Relaxed surfaces of Re24TiGa4 (I-43m)

Miller indices refer to the conventional cell with roughly a = 9.6 Å. A slab's termination, or an adsorbate's site, needn't be the most stable one. Unless it was free, the lattice is the bulk crystal's, which may come from another functional.

A (100) slab (12 Ga, 72 Re and 3 Ti atoms), relaxed in r2SCAN:
87
Lattice="9.5618 0 0 0 9.5618 0 0 0 28.3594" pbc="T T F"
Re 8.625 0.937 7.476
Re 0.937 8.625 7.476
Ga 6.499 3.062 7.772
Ga 3.062 6.499 7.772
Re 6.153 0.354 8.232
Re 9.208 3.409 8.232
Re 0.354 6.153 8.232
Re 3.409 9.208 8.232
Re 4.001 2.1 8.519
Re 2.1 4.001 8.519
Re 7.462 5.56 8.519
Re 5.56 7.462 8.519
Re 1.351 1.351 8.81
Re 8.211 8.211 8.81
Ti 4.781 4.781 9.14
Re 8.229 1.333 9.817
Re 1.333 8.229 9.817
Re 5.702 2.054 10.326
Re 7.508 3.859 10.326
Re 2.054 5.702 10.326
Re 3.859 7.508 10.326
Re 3.397 0.46 10.686
Re 0.46 3.397 10.686
Re 9.102 6.164 10.686
Re 6.164 9.102 10.686
Ga 3.202 3.202 10.962
Ga 6.359 6.359 10.962
Re 0.894 0.894 11.434
Re 8.668 8.668 11.434
Re 5.654 3.908 12.169
Re 3.908 5.654 12.169
Ga 7.923 1.638 12.578
Ga 1.638 7.923 12.578
Re 5.179 1.322 12.812
Re 8.239 4.383 12.812
Re 1.322 5.179 12.812
Re 4.383 8.239 12.812
Re 2.725 0.883 13.299
Re 0.883 2.725 13.299
Re 8.678 6.837 13.299
Re 6.837 8.678 13.299
Re 3.42 3.42 13.759
Re 6.142 6.142 13.759
Ti 0 0 14.18
Re 6.142 3.42 14.601
Re 3.42 6.142 14.601
Re 6.837 0.883 15.06
Re 8.678 2.725 15.06
Re 0.883 6.837 15.06
Re 2.725 8.678 15.06
Re 4.383 1.322 15.547
Re 1.322 4.383 15.547
Re 8.239 5.179 15.547
Re 5.179 8.239 15.547
Ga 1.638 1.638 15.781
Ga 7.923 7.923 15.781
Re 3.908 3.908 16.19
Re 5.654 5.654 16.19
Re 8.668 0.894 16.926
Re 0.894 8.668 16.926
Ga 6.359 3.202 17.398
Ga 3.202 6.359 17.398
Re 6.164 0.46 17.674
Re 9.102 3.397 17.674
Re 0.46 6.164 17.674
Re 3.397 9.102 17.674
Re 3.859 2.054 18.033
Re 2.054 3.859 18.033
Re 7.508 5.702 18.033
Re 5.702 7.508 18.033
Re 1.333 1.333 18.542
Re 8.229 8.229 18.542
Ti 4.781 4.781 19.22
Re 8.211 1.351 19.55
Re 1.351 8.211 19.55
Re 5.56 2.1 19.84
Re 7.462 4.001 19.84
Re 2.1 5.56 19.84
Re 4.001 7.462 19.84
Re 3.409 0.354 20.128
Re 0.354 3.409 20.128
Re 9.208 6.153 20.128
Re 6.153 9.208 20.128
Ga 3.062 3.062 20.588
Ga 6.499 6.499 20.588
Re 0.937 0.937 20.884
Re 8.625 8.625 20.884

A (110) slab (8 Ga, 48 Re and 2 Ti atoms), relaxed in r2SCAN with the first 22 atoms held:
58
Lattice="8.2807 0 0 -2.7602 7.8072 0 0 0 26.9657" pbc="T T F"
Re 5.761 0.134 11.387
Re -1.794 5.477 11.387
Re 4.338 3.877 11.551
Re 2.209 5.382 11.551
Ga 1.82 2.575 11.809
Re 6.833 2.671 11.977
Re 0.241 7.333 11.977
Re 0.241 0.341 12.209
Re 4.338 1.7 12.808
Re 0.157 4.656 12.808
Re 4.338 6.134 12.854
Re 6.487 0.758 14.111
Re 2.209 0.947 14.111
Re 0.157 2.398 14.111
Ti 2.76 3.904 14.111
Ga 5.58 3.904 14.111
Re -1.448 6.368 14.111
Ga 1.82 6.562 14.111
Re 4.338 1.7 15.415
Re 0.157 4.656 15.415
Re 4.338 6.134 15.368
Re 0.241 0.341 16.014
Ga 2.976 0.055 7.409
Ga -0.94 2.824 7.409
Re 4.986 4.933 7.439
Re 2.989 6.345 7.439
Ti 0.064 0.091 7.544
Re 4.243 2.521 7.649
Re 0.963 4.841 7.649
Re 1.597 2.259 8.355
Re 5.749 0.736 8.621
Re -1.223 5.666 8.621
Re 3.025 4.278 9.125
Re 5.823 3.463 9.541
Re 1.324 6.645 9.541
Ga 4.586 6.485 9.762
Re 1.61 0.043 9.915
Re -0.497 1.532 9.915
Re 3.727 1.551 10.059
Re 0.22 4.031 10.059
Re 6.851 2.652 16.257
Re 0.217 7.343 16.257
Ga 1.815 2.567 16.391
Re 4.361 3.885 16.617
Re 2.209 5.407 16.617
Re 5.72 0.102 16.868
Re -1.811 5.427 16.868
Re 3.734 1.616 18.223
Re 0.279 4.059 18.223
Re 7.732 1.522 18.367
Re -1.142 7.797 18.367
Re 5.854 3.298 18.647
Re 1.158 6.619 18.647
Re 2.964 4.192 18.695
Ga 4.569 6.462 18.716
Re 5.622 0.609 19.35
Re -1.3 5.504 19.35
Re 1.562 2.21 19.536

A (211) slab (12 Ga, 72 Re and 3 Ti atoms), relaxed in r2SCAN with the first 29 atoms held:
87
Lattice="8.2807 0 0 0 13.5224 0 0 0 25.6531" pbc="T T F"
Re 0.241 4.627 11.254
Re 0.241 8.896 11.254
Ga 0.059 0 11.728
Ti 5.52 0 11.728
Re 7.098 2.56 11.701
Re 7.098 10.962 11.701
Re 3.001 4.037 11.862
Re 3.001 9.486 11.862
Re 5.761 4.859 12.069
Re 5.761 8.664 12.069
Re 2.917 1.303 12.481
Re 3.726 6.761 12.486
Re 2.917 12.219 12.481
Re 7.729 6.761 12.676
Re 4.969 2.56 13.206
Re 4.969 10.962 13.206
Re 0.966 2.724 13.301
Re 0.966 10.798 13.301
Re 1.577 5.458 13.428
Re 1.577 8.065 13.428
Re 7.098 1.257 13.959
Re 7.098 12.266 13.959
Re 5.677 6.761 14.127
Re 1.312 0 14.193
Ga 7.341 4.459 14.303
Ga 7.341 9.063 14.303
Ga 4.581 0 14.386
Re 4.073 4.627 14.399
Re 4.073 8.896 14.399
Re 5.849 2.19 7.653
Ga 5.434 6.761 7.732
Re 5.849 11.332 7.653
Re 4.368 4.222 7.892
Re 4.368 9.3 7.892
Ti 2.711 6.761 8.009
Re 0.304 2.743 8.109
Re 0.304 10.78 8.109
Re 2.824 1.781 8.213
Re 2.824 11.742 8.213
Re 0.968 0 8.635
Re 4.925 0 8.604
Re 0.27 5.425 8.703
Re 0.27 8.097 8.703
Re 2.302 4.126 9.229
Re 2.302 9.396 9.229
Re 6.559 4.108 9.353
Re 6.559 9.414 9.353
Re 7.086 1.276 9.54
Re 7.086 12.246 9.54
Re 4.372 5.515 10.044
Re 4.372 8.008 10.044
Re 2.948 0 10.206
Re 6.801 6.761 10.271
Ga 4.555 2.333 10.367
Ga 4.555 11.189 10.367
Re 1.286 2.14 10.531
Re 1.286 11.383 10.531
Ga 1.842 6.761 10.596
Re 2.981 2.119 15.185
Re 2.981 11.403 15.185
Re 1.542 4.184 15.617
Ti 0.036 6.761 15.628
Ga 2.882 6.761 15.618
Re 1.542 9.338 15.617
Re 5.731 2.767 15.785
Re 5.731 10.756 15.785
Re 0.254 1.885 15.942
Re 0.254 11.638 15.942
Re 5.721 5.441 16.403
Re 5.721 8.081 16.403
Re 6.425 0 16.497
Re 2.212 0 16.619
Re 3.645 4.081 17.07
Re 7.774 4.231 17.144
Re 7.774 9.292 17.144
Re 3.645 9.441 17.07
Re 4.326 1.426 17.32
Re 4.326 12.097 17.32
Re 1.576 5.516 17.843
Re 1.576 8.006 17.843
Re 4.054 6.761 17.89
Re 0.206 0 18.019
Re 6.933 1.977 18.018
Re 6.933 11.545 18.018
Ga 1.802 2.437 18.139
Ga 1.802 11.085 18.139
Ga 7.35 6.761 18.183

A (321) slab (16 Ga, 96 Re and 4 Ti atoms), relaxed in r2SCAN with the first 47 atoms held:
116
Lattice="8.2807 0 0 -2.7602 20.6558 0 0 0 24.6588" pbc="T T F"
Re 0.241 9.84 10.392
Re -1.448 17.317 10.439
Re 6.487 2.929 10.527
Re 2.209 3.108 10.465
Re 0.157 7.039 10.483
Re 0.157 19.465 10.575
Re 3.001 10.609 10.75
Re 5.761 14.727 10.712
Re 1.312 0.853 11.246
Ga 4.581 1.036 11.183
Re 2.209 8.136 11.433
Re 0.241 15.191 11.421
Re 4.338 4.246 11.45
Re 0.966 12.398 11.519
Re 3.001 14.345 11.469
Re 4.338 16.671 11.542
Re 6.487 8.28 11.557
Re 4.969 12.362 11.705
Re 6.833 5.436 11.917
Re 4.338 6.714 11.925
Ga 1.82 5.399 12.107
Ti 2.76 19.18 12.053
Ga 5.58 19.18 12.053
Re -1.183 10.94 12.198
Re 7.098 1.044 12.51
Re 0.241 3.158 12.461
Re 0.157 17.758 12.545
Re -1.183 13.5 12.691
Re 3.001 2.463 12.947
Ga 4.581 9.794 12.868
Re 1.312 9.94 12.995
Re 2.209 16.387 13.02
Re 0.157 20.318 13.038
Re 2.917 12.088 13.13
Re -1.794 16.208 13.082
Re 5.761 3.232 13.305
Re 0.241 7.35 13.268
Ga 4.581 14.315 13.738
Re 1.312 14.132 13.801
Re 4.969 0.759 13.988
Re 5.761 6.968 14.024
Re 3.001 7.814 13.977
Re 4.338 17.525 14.006
Re 0.966 0.903 14.112
Re 3.726 5.021 14.074
Re -1.183 9.294 14.098
Re -0.551 4.985 14.261
Re 5.604 11.76 7.621
Re 1.445 16.104 7.58
Re 3.254 17.794 7.59
Ga -0.319 13.089 7.697
Re 3.638 7.589 7.772
Ga 1.27 8.631 7.757
Ga 1.865 3.855 7.852
Re 5.882 17.221 7.93
Re 7.145 3.749 8
Ga 5.647 5.938 7.988
Re 0.112 6.088 8.05
Re -0.626 10.45 8.026
Re 5.658 14.38 8.118
Re 3.633 10.25 8.195
Re 0.144 18.057 8.233
Re 5.624 1.522 8.561
Re 0.34 1.831 8.828
Re 4.409 3.688 8.835
Re 6.949 8.163 8.818
Re 1.548 11.509 8.842
Re 2.83 1.162 8.932
Re -0.566 15.451 8.922
Re -1.762 19.752 8.934
Re 3.686 15.659 8.995
Re 2.177 19.722 9.034
Re 4.009 12.876 9.338
Re 1.592 14.009 9.345
Ti 2.751 5.955 9.486
Re 4.398 18.347 9.67
Re 4.366 8.366 9.873
Re 5.718 10.613 9.888
Re 0.152 4.485 10.022
Re 7.16 0.192 10.083
Ga 1.79 17.16 10.305
Re 4.351 20.002 14.422
Ga 0.097 11.796 14.543
Re -1.491 18.724 14.517
Ga 1.883 18.722 14.46
Ti 5.55 11.841 14.618
Re 1.587 3.633 14.666
Re 2.925 10.395 15.096
Re -1.255 14.412 15.068
Re 0.343 16.606 15.22
Re 1.565 6.249 15.387
Re 4.168 2.519 15.522
Re 0.897 8.879 15.512
Re 4.998 9.049 15.599
Re 2.94 15.959 15.612
Re 2.962 13.029 15.674
Re 5.743 4.602 15.765
Re 5.722 16.43 15.871
Re 0.25 20.497 15.902
Re 4.21 6.636 16.042
Ga 7.285 7.025 16.329
Re 0.88 14.276 16.337
Re 1.616 1.932 16.449
Re 2.835 20.602 16.368
Re -1.185 10.061 16.542
Re 5.042 13.984 16.545
Re 4.101 18.324 16.536
Re -2.583 20.499 16.529
Ga 6.829 2.189 16.681
Ti 0.152 4.419 16.786
Re 1.302 11.419 16.786
Re -1.168 12.516 16.843
Re 1.443 18.169 16.825
Ga 2.917 4.426 16.936
Re -1.164 18.384 16.868
Ga 4.584 11.312 17.121

A (110) slab (8 Ga, 48 Re and 2 Ti atoms), relaxed in r2SCAN:
58
Lattice="8.2807 0 0 -2.7602 7.8072 0 0 0 26.9101" pbc="T T F"
Re 5.793 0.072 7.617
Re 4.321 3.906 7.588
Re 2.242 5.376 7.588
Re -1.863 5.486 7.617
Ga 1.815 2.567 7.701
Re 6.966 2.481 7.989
Re 0.017 7.394 7.989
Re 0.279 0.394 8.14
Re 4.317 1.727 8.695
Re 0.19 4.646 8.695
Re 4.352 6.155 8.797
Ti 2.763 3.908 10
Ga 5.631 3.858 10.027
Ga 1.761 6.595 10.027
Re 2.196 0.944 10.112
Re 0.158 2.385 10.112
Re 6.483 0.751 10.163
Re -1.453 6.362 10.163
Re 4.346 6.146 11.325
Re 4.329 1.7 11.351
Re 0.16 4.648 11.351
Re 0.252 0.356 12.02
Re 6.829 2.688 12.223
Re 0.258 7.335 12.223
Ga 1.843 2.606 12.389
Re 4.354 3.886 12.6
Re 2.212 5.4 12.6
Re 5.755 0.151 12.823
Re -1.776 5.477 12.823
Re 3.745 1.573 14.087
Re 0.235 4.055 14.087
Re 7.733 1.497 14.31
Re -1.167 7.789 14.31
Ga 4.603 6.509 14.521
Re 5.779 3.431 14.687
Re 1.309 6.592 14.687
Re 3.012 4.259 14.89
Re 5.68 0.744 15.559
Re 1.586 2.242 15.585
Re -1.192 5.604 15.559
Re 4.067 2.459 16.747
Re 0.962 4.654 16.747
Re 4.957 4.847 16.799
Re 2.918 6.289 16.799
Ti 0.003 0.005 16.91
Ga 7.281 2.691 16.883
Ga 0.11 7.762 16.883
Re 1.592 2.251 18.113
Re 5.71 0.742 18.215
Re -1.204 5.631 18.215
Re 3.039 4.298 18.77
Re 5.537 3.49 18.921
Re 1.445 6.384 18.921
Ga 4.575 6.47 19.209
Re 1.561 0.002 19.323
Re -0.518 1.472 19.323
Re 3.658 1.582 19.293
Re 0.273 3.976 19.293

A (411) slab (20 Ga, 120 Re and 5 Ti atoms), relaxed in r2SCAN with the first 46 atoms held:
145
Lattice="13.5224 0 0 -6.7612 14.3427 0 0 0 25.7282" pbc="T T F"
Re -5.458 13.819 10.907
Re 5.458 13.819 10.907
Ga 2.302 2.136 11.064
Ga 11.22 2.136 11.064
Ga 0 6.849 11.112
Re -2.56 10.495 11.617
Re 2.56 10.495 11.617
Re 0 14.282 11.571
Re 6.761 7.694 11.857
Re 4.037 4.054 12.042
Re 9.486 4.054 12.042
Re -4.627 11.682 12.521
Re 4.627 11.682 12.521
Ti 0 1.594 12.598
Re -1.303 4.304 12.614
Re 1.303 4.304 12.614
Ga 0 11.19 12.647
Re 6.761 10.064 12.695
Re 6.761 3.526 12.839
Re -2.724 6.404 12.872
Re 2.724 6.404 12.872
Re -1.257 8.651 12.921
Re 1.257 8.651 12.921
Re 2.56 0.068 13.002
Re 10.962 0.068 13.002
Re 4.859 1.455 12.992
Re 8.664 1.455 12.992
Re -2.134 12.919 12.959
Re 2.134 12.919 12.959
Re 5.458 5.851 13.161
Re 8.065 5.851 13.161
Ga 4.459 8.511 13.318
Ga 9.063 8.511 13.318
Ga 6.761 13.223 13.366
Re 0 6.314 13.825
Re 2.56 2.526 13.871
Re 10.962 2.526 13.871
Re 0 14.069 14.111
Re -2.724 10.429 14.295
Re 2.724 10.429 14.295
Re 4.627 3.714 14.775
Re 8.896 3.714 14.775
Ga 0 3.221 14.9
Ti 6.761 7.968 14.852
Re 5.458 10.678 14.868
Re 8.065 10.678 14.868
Re 0 9.387 7.584
Ga 6.761 0.268 7.69
Re 2.582 5.433 7.786
Re 10.94 5.433 7.786
Ti 6.761 3.065 8.235
Re 5.425 5.889 8.243
Re 8.097 5.889 8.243
Re 0 11.878 8.175
Ga 6.761 13.049 8.345
Re -2.259 13.209 8.265
Re 2.259 13.209 8.265
Re 4.474 1.518 8.43
Re 9.049 1.518 8.43
Re 5.445 10.22 8.44
Re 8.077 10.22 8.44
Re 0 5.335 8.494
Re 4.088 7.978 8.477
Re 9.434 7.978 8.477
Re 1.986 3.108 8.557
Re 11.536 3.108 8.557
Re -1.413 7.59 8.59
Re 1.413 7.59 8.59
Ga -2.403 10.257 8.557
Ga 2.403 10.257 8.557
Re 2.261 0.268 8.722
Re 11.261 0.268 8.722
Re 6.761 8.026 9.18
Re 4.217 4.016 9.341
Re 9.305 4.016 9.341
Re 0 1.309 9.423
Re -4.123 11.963 9.746
Re 4.123 11.963 9.746
Ti 0 9.649 10.126
Re -2.212 5.357 10.322
Re 2.212 5.357 10.322
Re 0 3.637 10.351
Ga 6.761 4.77 10.443
Re -1.289 12.284 10.405
Re 1.289 12.284 10.405
Re 4.707 6.572 10.65
Re 8.816 6.572 10.65
Re 6.761 11.481 10.578
Re 4.091 0.07 10.679
Re 9.432 0.07 10.679
Re 5.514 2.216 10.663
Re 8.009 2.216 10.663
Re 4.875 9.418 10.698
Re 8.647 9.418 10.698
Re -2.568 8.05 10.761
Re 2.568 8.05 10.761
Re 6.761 2.068 14.977
Re 0 9.939 15.102
Re 1.268 0.661 15.15
Re 12.254 0.661 15.15
Re -2.105 5.007 15.195
Re 2.105 5.007 15.195
Re -1.926 7.85 15.237
Re 1.926 7.85 15.237
Re -4.054 12.792 15.192
Re 4.054 12.792 15.192
Re 4.193 6.498 15.269
Re 9.329 6.498 15.269
Ga 6.761 5.263 15.446
Re -1.281 12.232 15.384
Re 1.281 12.232 15.384
Ga 4.437 0.518 15.504
Ga 9.086 0.518 15.504
Re 4.237 8.975 16.281
Re 9.285 8.975 16.281
Re 6.761 12.612 16.252
Re 0 6.347 16.432
Re 2.668 2.394 16.578
Re 10.855 2.394 16.578
Re -2.103 10.17 16.906
Re 2.103 10.17 16.906
Ti 6.761 0.077 17.156
Re 5.405 2.566 17.158
Re 8.118 2.566 17.158
Re 4.057 4.74 17.198
Re 9.465 4.74 17.198
Re 0 8.713 17.215
Ga 6.761 9.612 17.19
Re 0 1.893 17.261
Re -4.595 11.465 17.297
Re 4.595 11.465 17.297
Re 5.484 7 17.358
Re 8.038 7 17.358
Re -2.506 12.888 17.447
Re 2.506 12.888 17.447
Re -1.379 4.343 17.466
Re 1.379 4.343 17.466
Re -5.155 14.188 17.524
Re 5.155 14.188 17.524
Ga -2.522 6.889 17.689
Ga 2.522 6.889 17.689
Re 6.761 4.665 17.819
Ga 0 11.721 17.875
Re 3.879 0.902 18.211
Re 9.644 0.902 18.211

A (111) slab (16 Ga, 96 Re and 4 Ti atoms), relaxed in r2SCAN with the first 45 atoms held:
116
Lattice="13.5224 0 0 6.7612 11.7107 0 0 0 25.0158" pbc="T T F"
Re 4.627 2.671 10.457
Re 8.896 2.671 10.457
Re 6.761 6.368 10.457
Re 12.219 5.603 10.721
Re 14.826 5.603 10.721
Re 10.962 7.78 10.721
Re 16.083 7.78 10.721
Re 12.266 10.038 10.721
Re 14.779 10.038 10.721
Ga 13.522 2.658 10.965
Ga 9.063 10.382 10.965
Ga 17.982 10.382 10.965
Re 2.56 1.478 11.353
Re 10.962 1.478 11.353
Re 6.761 8.754 11.353
Ti 0 0 11.904
Ga 13.522 7.807 11.964
Re 4.859 0.341 12.145
Re 8.664 0.341 12.145
Re 6.761 2.398 12.061
Re 2.724 4.038 12.145
Re 10.798 4.038 12.145
Re 5.458 4.656 12.061
Re 8.065 4.656 12.061
Re 4.627 7.333 12.145
Re 8.896 7.333 12.145
Re 13.522 4.661 12.87
Re 10.798 9.38 12.87
Re 16.247 9.38 12.87
Re 11.388 6.575 13.217
Re 15.657 6.575 13.217
Re 13.522 10.272 13.217
Re 12.266 2.231 13.482
Re 14.779 2.231 13.482
Re 8.065 9.507 13.482
Re 18.98 9.507 13.482
Re 9.321 11.684 13.482
Re 17.723 11.684 13.482
Ga 4.459 2.575 13.725
Ga 9.063 2.575 13.725
Ga 6.761 6.562 13.725
Re 6.761 0.947 14.113
Re 4.201 5.382 14.113
Re 9.321 5.382 14.113
Ti 6.761 3.904 14.665
Ga 6.761 3.904 7.07
Re 2.733 1.578 7.511
Re 10.789 1.578 7.511
Re 6.761 8.555 7.511
Re 13.522 2.411 7.917
Re 8.849 10.505 7.917
Re 18.196 10.505 7.917
Re 5.473 1.769 8.05
Re 8.049 1.769 8.05
Re 4.268 3.856 8.05
Re 9.254 3.856 8.05
Re 5.556 6.086 8.05
Re 7.966 6.086 8.05
Ga 11.221 6.478 8.232
Ga 15.824 6.478 8.232
Ga 13.522 10.465 8.232
Re 13.522 4.92 8.672
Re 11.022 9.251 8.672
Re 16.023 9.251 8.672
Ti 13.522 7.807 9.099
Re 4.068 0.117 9.262
Re 9.455 0.117 9.262
Re 1.305 0.754 9.343
Re 12.217 0.754 9.343
Re 2.135 3.464 9.262
Re 11.387 3.464 9.262
Re 4.829 8.129 9.262
Re 8.693 8.129 9.262
Re 6.761 10.203 9.343
Re 6.761 0.752 10.142
Re 4.032 5.48 10.142
Re 9.491 5.48 10.142
Ga 0 0 14.738
Re 13.522 6.307 14.8
Re 12.223 8.557 14.8
Re 14.822 8.557 14.8
Re 11.608 4.319 14.862
Re 15.437 4.319 14.862
Re 9.545 7.893 14.862
Re 17.5 7.893 14.862
Re 11.459 11.209 14.862
Re 15.586 11.209 14.862
Re 2.793 1.612 15.633
Re 10.73 1.612 15.633
Re 6.761 8.486 15.633
Re 13.522 2.478 16.028
Re 8.908 10.472 16.028
Re 18.137 10.472 16.028
Re 5.49 1.712 16.273
Re 8.032 1.712 16.273
Re 4.228 3.899 16.273
Re 9.295 3.899 16.273
Re 5.499 6.1 16.273
Re 8.024 6.1 16.273
Re 13.522 4.993 16.891
Re 11.085 9.214 16.891
Re 15.959 9.214 16.891
Ga 10.987 6.344 17.119
Ga 16.057 6.344 17.119
Ga 13.522 10.734 17.119
Ti 13.522 7.807 17.157
Re 11.568 3.423 17.333
Re 15.476 3.423 17.333
Ga 6.761 3.904 17.327
Re 8.749 8.307 17.333
Re 18.296 8.307 17.333
Re 10.703 11.691 17.333
Re 16.342 11.691 17.333
Re 1.35 0.779 17.472
Re 12.172 0.779 17.472
Re 6.761 10.152 17.472

A (210) slab (20 Ga, 120 Re and 5 Ti atoms), relaxed in r2SCAN:
145
Lattice="9.5618 0 0 0 21.3808 0 0 0 27.6201" pbc="T T F"
Ga 7.886 3.275 7.46
Re 0.976 2.371 7.655
Re 5.219 3.485 7.94
Re 3.418 1.575 7.967
Re 6.173 1.096 8.436
Re 2.748 4.084 8.418
Re 8.235 20.407 8.75
Ga 1.714 6.551 8.798
Re 5.723 19.592 8.91
Re 1.366 20.943 8.967
Re 8.883 1.387 9.11
Re 6.871 5.319 9.15
Re 4.433 6.042 9.076
Ti 0.074 4.329 9.381
Re 3.814 8.563 9.442
Ga 3.158 18.487 9.453
Re 4 21.171 9.607
Re 5.698 17.208 9.741
Re 8.754 7.055 9.932
Re 0.494 18.619 9.872
Re 6.899 2.973 9.995
Re 8.21 16.506 9.984
Re 4.373 2.535 10.231
Ga 1.726 2.078 10.25
Re 5.654 10.267 10.253
Re 1.35 8.719 10.381
Re 6.11 7.621 10.48
Re 1.282 16.221 10.548
Re 7.541 18.804 10.507
Re 8.132 9.402 10.698
Re 2.789 4.7 10.792
Ga 6.454 0.047 10.93
Re 3.299 14.063 10.945
Re 0.816 13.313 11.047
Re 6.004 14.579 11.072
Re 3.906 16.44 11.214
Re 9.185 21.007 11.212
Re 5.31 4.982 11.317
Ga 7.776 12.169 11.303
Re 2.1 20.416 11.337
Re 3.471 7.205 11.411
Re 0.939 6.292 11.531
Re 8.77 2.225 11.584
Re 0.647 10.819 11.645
Ga 8.024 4.978 11.693
Re 3.344 10.022 11.706
Re 8.577 14.804 11.711
Ti 4.787 19.181 11.661
Re 5.119 12.231 11.863
Re 3.962 0.666 12.084
Re 2.04 18.068 12.174
Re 6.19 2.386 12.436
Re 0.948 3.809 12.373
Ga 6.396 16.95 12.445
Re 9.137 17.41 12.44
Re 8.159 7.596 12.546
Re 6.022 9.585 12.526
Re 2.576 12.337 12.606
Re 1.43 1.107 12.848
Re 3.516 3.101 12.802
Re 7.53 19.591 12.896
Re 1.318 8.4 12.96
Re 5.693 6.866 13.073
Ga 1.484 15.049 13.074
Re 8.533 10.045 13.354
Re 4.205 14.646 13.371
Re 6.691 14.035 13.483
Re 8.269 0.741 13.599
Re 0.428 19.791 13.555
Ga 3.202 5.658 13.739
Re 5.726 21.279 13.662
Re 3.864 8.453 13.835
Ti 9.368 12.828 13.81
Re 3.864 17.204 13.785
Ga 3.202 19.999 13.882
Re 8.269 3.535 14.021
Re 5.726 4.378 13.958
Re 0.428 5.866 14.065
Re 6.691 11.622 14.137
Re 4.205 11.011 14.249
Re 8.533 15.612 14.266
Ga 1.484 10.608 14.546
Re 5.693 18.791 14.547
Re 7.53 6.065 14.725
Re 1.318 17.257 14.66
Re 3.516 1.175 14.818
Re 1.43 3.169 14.772
Re 2.576 13.32 15.014
Re 6.022 16.072 15.094
Re 8.159 18.061 15.074
Re 0.948 0.467 15.247
Re 6.19 1.891 15.185
Re 9.137 8.247 15.18
Ga 6.396 8.707 15.175
Re 2.04 7.589 15.446
Re 3.962 3.61 15.536
Re 5.119 13.426 15.757
Re 8.577 10.853 15.909
Re 3.344 15.635 15.914
Ga 8.024 20.679 15.927
Re 8.77 2.051 16.036
Ti 4.787 6.476 15.959
Re 0.647 14.838 15.975
Re 0.939 19.365 16.089
Re 3.471 18.452 16.209
Re 2.1 5.241 16.283
Ga 7.776 13.487 16.317
Re 5.31 20.675 16.303
Re 9.185 4.65 16.408
Re 3.906 9.217 16.406
Re 6.004 11.078 16.548
Re 0.816 12.344 16.573
Ga 6.454 4.23 16.691
Re 3.299 11.594 16.675
Re 2.789 20.957 16.828
Re 8.132 16.254 16.922
Re 7.541 6.853 17.113
Re 1.282 9.436 17.072
Re 6.11 18.036 17.14
Re 1.35 16.938 17.239
Re 4.373 1.741 17.389
Ga 1.726 2.198 17.37
Re 5.654 15.39 17.367
Re 6.899 1.303 17.625
Re 8.21 9.151 17.636
Re 0.494 7.037 17.748
Re 8.754 18.602 17.688
Re 5.698 8.449 17.879
Re 4 4.486 18.013
Ga 3.158 7.17 18.167
Re 3.814 17.094 18.178
Ti 0.074 21.328 18.239
Re 8.883 2.889 18.51
Re 4.433 19.615 18.544
Re 6.871 20.338 18.47
Re 1.366 4.714 18.653
Re 5.723 6.065 18.71
Ga 1.714 19.106 18.822
Re 8.235 5.25 18.87
Re 2.748 0.193 19.202
Re 6.173 3.181 19.184
Re 5.219 0.792 19.68
Re 3.418 2.701 19.653
Re 0.976 1.905 19.965
Ga 7.886 1.002 20.16

A (310) slab (16 Ga, 96 Re and 4 Ti atoms), relaxed in r2SCAN with the first 50 atoms held:
116
Lattice="9.5618 0 0 -4.7809 15.1185 0 0 0 28.5371" pbc="T T F"
Re 2.049 10.971 11.649
Re 6.126 0.368 11.777
Re -0.889 7.754 11.799
Re -0.417 10.393 11.937
Ga 7.934 5.018 12.051
Ga -3.153 10.036 12.116
Re -2.049 12.657 12.211
Re 0.889 3.737 12.403
Re 5.198 5.197 12.409
Re 3.436 0.104 12.569
Re 3.436 2.92 12.628
Re 0.417 12.946 12.788
Re -3.892 14.406 12.794
Re 2.732 5.485 12.986
Ga 1.628 8.106 13.081
Ga 3.153 13.124 13.146
Re 4.364 7.749 13.259
Re 6.126 2.656 13.42
Re 3.892 10.388 13.397
Re 6.83 7.171 13.548
Re 8.217 0.691 13.743
Re 1.345 1.482 14.006
Re 5.67 12.074 13.959
Re -0.889 3.175 14.089
Ti 0 6.047 14.11
Re -0.889 8.92 14.131
Re 1.345 10.613 14.214
Re 5.67 0.021 14.261
Re -1.345 11.404 14.478
Re 6.83 4.923 14.672
Re 3.892 1.707 14.823
Re 6.126 9.439 14.801
Re 4.364 4.346 14.961
Ga 1.628 3.988 15.14
Ga -1.628 14.089 15.075
Re 2.732 6.609 15.234
Re 0.889 12.808 15.427
Re -4.364 14.268 15.432
Re 3.436 9.175 15.593
Re 3.436 11.991 15.652
Re 5.198 6.898 15.812
Re 0.889 8.358 15.817
Re 2.732 14.556 16.01
Ga 6.409 2.059 16.104
Ga -1.628 7.077 16.169
Re -0.417 1.702 16.283
Re -0.889 4.34 16.421
Re -3.436 11.727 16.443
Re 2.049 1.124 16.572
Re -1.345 9.762 16.766
Re -0.876 7.47 7.59
Re 1.012 9.128 8.084
Re 3.875 6.056 8.192
Re 6.174 7.511 8.391
Re 3.437 8.382 8.581
Re 1.373 6.492 8.773
Ga 3.075 11.065 8.993
Re 5.563 9.827 9.41
Re 7.521 3.62 9.457
Re -1.386 9.008 9.501
Re -1.298 6.162 9.55
Re 0.348 11.168 9.563
Re 5.708 5.328 9.771
Ga 3.179 3.863 9.911
Re 0.433 4.097 9.932
Re -2.11 11.629 9.993
Ga -3.099 14.186 10.048
Re 3.82 1.135 10.406
Re 1.346 8.697 10.425
Re -0.364 13.75 10.407
Re 2.106 13.139 10.518
Re 3.411 6.717 10.669
Re 5.584 2.867 10.944
Ti 4.79 12.139 10.874
Re 6.132 7.563 10.971
Re 3.882 9.224 11.108
Re 3.982 14.914 11.118
Re 1.385 1.53 11.204
Re 0.916 6.127 11.307
Re 8.203 2.245 11.446
Re 0.882 6.021 16.993
Re 1.437 10.589 16.97
Re 3.877 2.854 17.121
Re 6.147 4.493 17.244
Re -0.902 12.313 17.171
Re 5.693 9.142 17.272
Ti -0.001 15.067 17.302
Re 3.416 5.353 17.532
Re 1.349 3.375 17.801
Re 4.408 13.421 17.835
Re -2.717 14.076 17.759
Re 3.938 10.858 17.928
Ga 3.189 7.993 18.01
Re 7.434 0.419 18.238
Re 5.788 6.791 18.365
Ga 1.629 13.013 18.411
Re 0.496 8.239 18.542
Re 0.332 0.938 18.658
Re 8.206 3.045 18.743
Re -1.312 5.939 18.678
Re 5.573 2.199 18.803
Re -0.262 10.686 18.998
Ga -2.987 11.167 19.026
Ga 3.064 1.074 19.226
Re -2.009 8.587 19.15
Re 2.144 10.122 19.493
Re 3.454 3.772 19.621
Re 1.378 5.551 19.576
Re 6.167 4.44 19.814
Ti 4.928 8.898 20.006
Re 4.045 6.212 20.056
Re 0.962 2.997 20.156
Re 2.205 7.92 20.58
Re -0.946 4.704 20.748
Re -0.207 7.173 20.749
Ga 6.599 6.806 21.006
